Relaxed structures: P-6m2 TaN(10-10) on R-3m SrSn2As2(0001)

9 cells of TaN(10-10) on 5 of SrSn2As2(0001), with [1-213] along [1-210]; the film is strained by +3.1% and −1.1% in the plane and −0.1% along its normal. The learned potential PET-MAD placed the film on the substrate, for up to three pairs of terminations. DFT then relaxed up to 6 Å on each side of the interface, with the rest of the substrate held and the rest of the film rigid, and the same atoms of each slab alone.

The interface (20 As, 45 N, 20 Sn, 10 Sr and 45 Ta atoms), relaxed in r2SCAN+rVV10:
140
Lattice="4.2298 0 0 -2.1149 18.3154 0 0 0 43.2" pbc="T T F"
Sn -0.001 2.445 7.194
Sn 2.114 6.108 7.194
Sn -0.001 9.771 7.194
Sn 2.114 13.434 7.194
Sn -0.001 17.097 7.194
As 0 0.004 8.581
As 2.115 3.667 8.581
As 0 7.331 8.581
As 2.115 10.994 8.581
As 0 14.657 8.581
Sr 2.114 1.225 10.511
Sr -0.001 4.888 10.511
Sr 2.114 8.551 10.511
Sr -0.001 12.214 10.511
Sr 2.114 15.877 10.511
As 0 2.442 12.484
As 2.115 6.105 12.484
As 0 9.768 12.484
As 2.115 13.431 12.484
As 0 17.094 12.484
Sn 0 0 13.84
Sn 2.115 3.663 13.84
Sn 0 7.326 13.84
Sn 2.115 10.989 13.84
Sn 0 14.652 13.84
Sn 2.115 1.221 16.079
Sn 0 4.884 16.079
Sn 2.115 8.547 16.079
Sn 0 12.21 16.079
Sn 2.115 15.873 16.079
As 0 2.442 17.435
As 2.115 6.105 17.435
As 0 9.768 17.435
As 2.115 13.431 17.435
As 0 17.094 17.435
Sr 2.112 3.665 19.362
Sr 2.11 10.977 19.377
Sr 2.113 18.282 19.444
Sr 0.001 7.326 19.459
Sr 0.004 14.674 19.505
As 2.11 1.255 21.23
As -0.007 12.181 21.217
As -0.004 4.831 21.335
As 2.115 8.567 21.449
As 2.125 15.826 21.67
Sn -0.009 2.365 22.65
Sn 0 9.852 22.746
Sn 2.109 6.056 22.75
Sn 2.105 13.22 22.769
Sn 0.011 17.183 22.931
N 2.115 18.299 25.237
N 2.121 2.065 25.251
N 0.008 4.124 25.273
N 2.121 6.125 25.285
N 0.003 8.114 25.258
N 2.117 10.178 25.252
N 0.008 12.252 25.26
N 2.12 14.292 25.298
N 0.004 16.251 25.258
Ta 0.01 2.051 25.824
Ta 0.002 10.195 25.832
Ta 2.117 0.031 25.87
Ta 2.128 4.07 25.912
Ta 0.007 6.119 25.933
Ta 2.112 8.171 25.907
Ta 2.122 12.218 25.872
Ta 0.009 14.247 25.927
Ta 2.113 16.29 25.924
N 3.174 1.031 27.605
N 1.068 3.067 27.621
N 3.178 5.098 27.637
N 1.06 7.141 27.634
N -1.056 9.172 27.619
N 1.067 11.209 27.612
N -1.05 13.238 27.632
N 1.06 15.279 27.64
N -1.055 17.314 27.621
Ta 1.062 1.034 28.447
Ta 3.178 3.062 28.455
Ta 1.063 5.098 28.469
Ta 3.176 7.141 28.468
Ta 1.062 9.177 28.455
Ta -1.052 11.205 28.451
Ta 1.064 13.236 28.465
Ta -1.054 15.278 28.471
Ta 1.059 17.319 28.46
N 0.005 0.014 30.151
N 2.12 2.049 30.151
N 0.005 4.085 30.151
N 2.12 6.119 30.151
N 0.005 8.155 30.151
N 2.12 10.19 30.151
N 0.005 12.225 30.151
N 2.12 14.26 30.151
N 0.005 16.295 30.151
Ta 2.118 0.015 30.998
Ta 0.004 2.05 30.998
Ta 2.119 4.085 30.998
Ta 0.004 6.12 30.998
Ta 2.118 8.155 30.998
Ta 0.004 10.19 30.998
Ta 2.118 12.225 30.998
Ta 0.004 14.26 30.998
Ta 2.119 16.295 30.998
N 3.172 1.033 32.674
N 1.058 3.068 32.674
N 3.172 5.103 32.674
N 1.058 7.138 32.674
N -1.057 9.173 32.674
N 1.058 11.208 32.674
N -1.057 13.243 32.674
N 1.058 15.278 32.674
N -1.057 17.313 32.674
Ta 1.062 1.033 33.527
Ta 3.176 3.068 33.527
Ta 1.062 5.103 33.527
Ta 3.176 7.138 33.527
Ta 1.062 9.173 33.527
Ta -1.053 11.208 33.527
Ta 1.062 13.243 33.527
Ta -1.053 15.278 33.527
Ta 1.062 17.313 33.527
N 0.002 0.017 35.207
N 2.117 2.052 35.207
N 0.002 4.087 35.207
N 2.117 6.122 35.207
N 0.002 8.158 35.207
N 2.117 10.193 35.207
N 0.002 12.227 35.207
N 2.117 14.263 35.207
N 0.002 16.298 35.207
Ta 2.12 0.019 36.019
Ta 0.005 2.054 36.019
Ta 2.12 4.089 36.019
Ta 0.005 6.124 36.019
Ta 2.12 8.159 36.019
Ta 0.005 10.194 36.019
Ta 2.12 12.229 36.019
Ta 0.005 14.264 36.019
Ta 2.12 16.299 36.019

The strained slab of P-6m2 TaN(10-10) alone (45 N and 45 Ta atoms), relaxed in r2SCAN+rVV10:
90
Lattice="4.2298 0 0 -2.1149 18.3154 0 0 0 24" pbc="T T F"
N 0.001 0.009 6.641
N 2.116 2.044 6.641
N 0.001 4.079 6.64
N 2.116 6.114 6.64
N 0.001 8.149 6.64
N 2.116 10.184 6.641
N 0.001 12.219 6.641
N 2.116 14.254 6.64
N 0.001 16.289 6.64
Ta 2.116 0.009 7.232
Ta 0.001 2.044 7.232
Ta 2.116 4.079 7.232
Ta 0.001 6.114 7.232
Ta 2.116 8.149 7.232
Ta 0.001 10.184 7.232
Ta 2.116 12.22 7.232
Ta 0.002 14.255 7.232
Ta 2.116 16.29 7.232
N 3.173 1.026 8.992
N 1.058 3.061 8.992
N 3.173 5.096 8.992
N 1.058 7.131 8.992
N -1.057 9.166 8.992
N 1.058 11.201 8.992
N -1.057 13.236 8.992
N 1.058 15.271 8.992
N -1.057 17.306 8.992
Ta 1.058 1.026 9.82
Ta 3.173 3.061 9.82
Ta 1.058 5.096 9.82
Ta 3.173 7.131 9.82
Ta 1.058 9.166 9.82
Ta -1.057 11.201 9.82
Ta 1.058 13.236 9.82
Ta -1.057 15.271 9.82
Ta 1.058 17.306 9.82
N 0 0.008 11.512
N 2.115 2.043 11.512
N 0 4.078 11.512
N 2.115 6.113 11.512
N 0 8.148 11.512
N 2.115 10.183 11.512
N 0 12.219 11.512
N 2.115 14.254 11.512
N 0 16.289 11.512
Ta 2.114 0.009 12.358
Ta -0.001 2.043 12.358
Ta 2.114 4.079 12.358
Ta -0.001 6.114 12.358
Ta 2.114 8.149 12.358
Ta -0.001 10.184 12.358
Ta 2.114 12.219 12.358
Ta -0.001 14.254 12.358
Ta 2.114 16.289 12.358
N 3.168 1.027 14.034
N 1.053 3.062 14.034
N 3.168 5.097 14.034
N 1.053 7.132 14.034
N 3.168 9.167 14.034
N 1.053 11.202 14.034
N -1.062 13.237 14.034
N 1.053 15.272 14.034
N -1.062 17.307 14.034
Ta 1.057 1.027 14.888
Ta 3.172 3.062 14.888
Ta 1.057 5.097 14.888
Ta 3.172 7.132 14.888
Ta 1.057 9.167 14.888
Ta -1.058 11.202 14.888
Ta 1.057 13.237 14.888
Ta -1.058 15.272 14.888
Ta 1.057 17.307 14.888
N 4.227 0.011 16.568
N 2.112 2.046 16.568
N -0.003 4.081 16.568
N 2.112 6.116 16.568
N -0.003 8.151 16.568
N 2.112 10.186 16.568
N -0.003 12.221 16.568
N 2.112 14.257 16.568
N -0.003 16.291 16.568
Ta 2.115 0.013 17.38
Ta 0 2.048 17.38
Ta 2.115 4.083 17.38
Ta 0 6.118 17.38
Ta 2.115 8.153 17.38
Ta 0 10.188 17.38
Ta 2.115 12.223 17.38
Ta 0 14.258 17.38
Ta 2.115 16.293 17.38
